Relaxed structures: R-3m NaErS2(10-11) on Pnma Ca2Ge(001)

4 cells of NaErS2(10-11) on 3 of Ca2Ge(001), with [2-31-1] along [1-10]; the film is strained by +4.6% and +1.3% in the plane and −1.6% along its normal. The learned potential PET-MAD placed the film on the substrate, for up to three pairs of terminations. DFT then relaxed up to 6 Å on each side of the interface, with the rest of the substrate held and the rest of the film rigid, and the same atoms of each slab alone.

The interface (60 Ca, 24 Er, 30 Ge, 24 Na and 48 S atoms), relaxed in r2SCAN+rVV10:
186
Lattice="4.8228 7.6155 0 -9.6456 7.6155 0 0 0 56" pbc="T T F"
Ca -1.206 3.532 7.172
Ca -6.029 11.148 7.172
Ca -1.206 11.148 7.172
Ge 1.203 1.95 7.831
Ca -3.626 6.615 7.83
Ca 1.197 6.615 7.83
Ge -3.62 9.566 7.831
Ge 1.203 9.566 7.831
Ca -3.626 14.23 7.83
Ca -1.208 1.082 9.333
Ca -6.031 8.698 9.333
Ca -1.208 8.698 9.333
Ge -6.037 5.694 9.456
Ge -1.214 5.694 9.456
Ge -6.037 13.31 9.456
Ca -3.619 3.701 10.222
Ca 1.204 3.701 10.222
Ca -3.619 11.317 10.222
Ca -8.437 7.516 11.501
Ca -3.615 7.516 11.501
Ca 1.208 7.516 11.501
Ge -1.206 1.931 12.181
Ge -6.029 9.546 12.181
Ge -1.206 9.546 12.181
Ca -6.029 4.983 12.421
Ca -1.206 4.983 12.421
Ca -6.029 12.598 12.421
Ca 1.206 2.633 13.795
Ca -3.617 10.248 13.795
Ca 1.206 10.248 13.795
Ge -3.617 5.685 14.036
Ge 1.206 5.685 14.036
Ge -3.617 13.3 14.036
Ca -6.029 7.756 14.713
Ca -1.206 7.756 14.713
Ca 3.617 7.756 14.713
Ca -1.206 3.948 16.003
Ca -6.029 11.564 16.003
Ca -1.206 11.564 16.003
Ge -8.44 9.493 16.68
Ge -3.617 9.493 16.68
Ge 1.206 9.493 16.68
Ca -3.617 6.44 16.921
Ca 1.206 6.44 16.921
Ca -3.617 14.056 16.921
Ca -1.206 1.175 18.294
Ca -6.029 8.79 18.294
Ca -1.206 8.79 18.294
Ge -6.029 5.738 18.535
Ge -1.206 5.738 18.535
Ge 3.617 5.738 18.535
Ca -3.617 3.667 19.212
Ca 1.206 3.667 19.212
Ca -3.617 11.283 19.212
Ca -8.44 7.475 20.502
Ca -3.617 7.475 20.502
Ca 1.206 7.475 20.502
Ge -1.206 1.931 21.179
Ge -6.029 9.546 21.179
Ge -1.206 9.546 21.179
Ca -6.029 4.983 21.42
Ca -1.206 4.983 21.42
Ca -6.029 12.598 21.42
Ca 1.206 2.633 22.793
Ca -3.617 10.248 22.793
Ca 1.206 10.248 22.793
Ge -3.617 5.685 23.034
Ge 1.206 5.685 23.034
Ge -3.617 13.3 23.034
Ca -1.168 7.702 23.743
Ca 3.652 7.727 23.681
Ca -6.086 7.769 23.672
Ca -1.144 3.928 24.935
Ca -1.195 11.581 25.004
Ca -6.082 11.446 25.137
Ge -3.622 9.623 25.645
Ge 1.259 9.521 25.695
Ca -3.648 6.628 25.826
Ge -8.434 9.401 25.837
Ca 1.275 6.489 25.884
Ca -3.626 13.969 25.99
Ge -1.181 5.866 27.066
Ca -1.248 8.816 27.21
Ca 3.564 8.509 27.412
Ca -5.798 8.669 27.476
Ge -5.974 5.623 27.723
Ge -6.13 13.094 27.665
Ca -3.391 4.053 27.806
Ca 0.91 3.902 28.269
Ca -3.526 11.372 28.302
Na -8.335 7.062 29.459
S -3.79 8.688 29.715
Na -1.289 6.917 29.776
S -1.05 1.141 30.118
S -2.513 4.672 30.297
Er -4.793 6.094 30.609
S -4.453 12.373 30.608
Er 2.976 6.192 30.673
Er -5.57 10.095 31.128
Er 1.607 9.957 31.159
S 1.773 3.84 31.521
S 0.593 7.526 31.665
S -6.745 7.685 31.705
S -0.716 11.303 31.736
Na 0.378 1.369 32.529
Na -2.137 8.986 32.533
Na -0.849 5.087 32.551
Na -3.17 12.776 32.77
S -3.559 6.515 33.228
S 3.737 6.517 33.365
S -2.241 2.682 33.499
S -4.668 10.291 33.527
Er -4.488 4.144 34.181
Er -5.673 7.878 34.204
Er 1.555 7.866 34.222
Er -6.898 11.764 34.194
S -6.701 5.481 35.036
S 0.534 5.481 35.036
S -7.906 9.288 35.036
S -0.672 9.288 35.036
Na -0.831 3.089 35.856
Na -2.036 6.897 35.856
Na -3.242 10.705 35.856
Na -4.448 14.513 35.856
S -3.401 4.503 36.676
S -4.607 8.311 36.676
S 2.627 8.311 36.676
S -5.812 12.118 36.676
Er -5.641 5.862 37.5
Er 1.593 5.862 37.5
Er -6.847 9.67 37.5
Er 0.387 9.67 37.5
S 0.561 3.411 38.323
S -7.879 7.219 38.323
S -0.645 7.219 38.323
S -1.851 11.027 38.323
Na -0.803 1.02 39.143
Na -2.009 4.828 39.143
Na -3.215 8.636 39.143
Na -4.42 12.444 39.143
S -4.58 6.242 39.963
S 2.655 6.242 39.963
S -5.785 10.049 39.963
S 1.449 10.049 39.963
Er 1.62 3.793 40.787
Er -6.82 7.6 40.787
Er 0.415 7.6 40.787
Er -0.791 11.408 40.787
S 0.588 1.342 41.61
S -0.618 5.15 41.61
S -1.823 8.958 41.61
S -3.029 12.765 41.61
Na -1.982 2.759 42.43
Na -3.188 6.567 42.43
Na 4.047 6.567 42.43
Na -4.393 10.374 42.43
S -4.552 4.173 43.25
S -5.758 7.98 43.25
S 1.476 7.98 43.25
S -6.964 11.788 43.25
Er -6.765 5.556 44.109
Er 0.469 5.556 44.109
Er -7.989 9.367 44.109
Er -0.755 9.367 44.109
S -0.63 3.139 44.884
S -1.804 6.93 44.883
S -3.041 10.755 44.884
S -4.215 14.545 44.883
Na -3.192 4.452 45.863
Na -4.46 8.349 45.879
Na 2.774 8.349 45.879
Na -5.603 12.067 45.863
S -7.047 9.689 46.631
S 0.188 9.689 46.631
S -5.77 5.834 46.688
S 1.465 5.834 46.688
Er -8.11 7.258 47.325
Er -0.875 7.258 47.325
Er 0.222 3.374 47.367
Er -2.189 10.99 47.367
S -0.501 1.031 48.3
S -1.674 4.937 48.329
S -2.912 8.646 48.3
S -4.086 12.553 48.329
Na -3.98 6.242 48.789
Na 3.255 6.242 48.789

The strained slab of R-3m NaErS2(10-11) alone (24 Er, 24 Na and 48 S atoms), relaxed in r2SCAN+rVV10:
96
Lattice="4.8228 7.6155 0 -9.6456 7.6155 0 0 0 33.6" pbc="T T F"
Na -8.499 7.213 7.182
Na -1.265 7.213 7.182
S -2.354 4.806 7.722
S -3.572 8.528 7.714
S 3.662 8.528 7.714
S -4.766 12.422 7.721
Er -3.053 2.472 8.666
Er -4.339 6.215 8.706
Er 2.895 6.215 8.706
Er -5.464 10.088 8.666
S -6.673 7.636 9.309
S 0.561 7.636 9.309
S 1.837 3.788 9.371
S -0.574 11.404 9.371
Na 0.38 1.411 10.108
Na -0.746 5.107 10.077
Na -2.032 9.027 10.108
Na -3.159 12.724 10.079
S -2.209 2.71 11.102
S -3.446 6.536 11.113
S 3.788 6.536 11.112
S -4.621 10.325 11.102
Er -4.473 4.105 11.87
Er -5.696 7.915 11.873
Er 1.539 7.915 11.873
Er -6.885 11.72 11.87
S -6.688 5.492 12.694
S 0.546 5.492 12.694
S -7.894 9.3 12.694
S -0.659 9.3 12.694
Na -0.818 3.101 13.514
Na -2.024 6.909 13.514
Na -3.229 10.716 13.514
Na -4.435 14.524 13.514
S -3.388 4.514 14.334
S -4.594 8.322 14.334
S 2.64 8.322 14.334
S -5.8 12.13 14.334
Er -5.628 5.873 15.158
Er 1.606 5.873 15.158
Er -6.834 9.681 15.158
Er 0.4 9.681 15.158
S 0.574 3.423 15.981
S -7.866 7.231 15.981
S -0.632 7.231 15.981
S -1.838 11.038 15.981
Na -0.791 1.032 16.801
Na -1.996 4.84 16.801
Na -3.202 8.647 16.801
Na -4.408 12.455 16.801
S -4.567 6.253 17.621
S 2.667 6.253 17.621
S -5.773 10.061 17.621
S 1.462 10.061 17.621
Er 1.633 3.804 18.445
Er -6.807 7.612 18.445
Er 0.427 7.612 18.445
Er -0.778 11.42 18.445
S 0.601 1.354 19.268
S -0.605 5.162 19.268
S -1.811 8.969 19.268
S -3.016 12.777 19.268
Na -1.969 2.771 20.088
Na -3.175 6.578 20.088
Na 4.059 6.578 20.088
Na -4.38 10.386 20.088
S -4.54 4.184 20.908
S -5.745 7.992 20.908
S 1.489 7.992 20.908
S -6.951 11.8 20.908
Er -6.753 5.567 21.766
Er 0.482 5.567 21.766
Er -7.976 9.378 21.767
Er -0.742 9.378 21.767
S -0.617 3.151 22.542
S -1.791 6.941 22.541
S -3.028 10.766 22.542
S -4.203 14.557 22.541
Na -3.179 4.463 23.521
Na -4.447 8.361 23.537
Na 2.787 8.36 23.537
Na -5.59 12.078 23.521
S -5.757 5.846 24.346
S 1.477 5.846 24.346
S -7.034 9.701 24.289
S 0.2 9.701 24.289
Er 0.235 3.386 25.024
Er -8.097 7.269 24.983
Er -0.863 7.269 24.983
Er -2.176 11.001 25.024
S -0.488 1.042 25.957
S -1.662 4.949 25.987
S -2.899 8.658 25.957
S -4.073 12.564 25.987
Na -3.967 6.254 26.447
Na 3.267 6.254 26.447
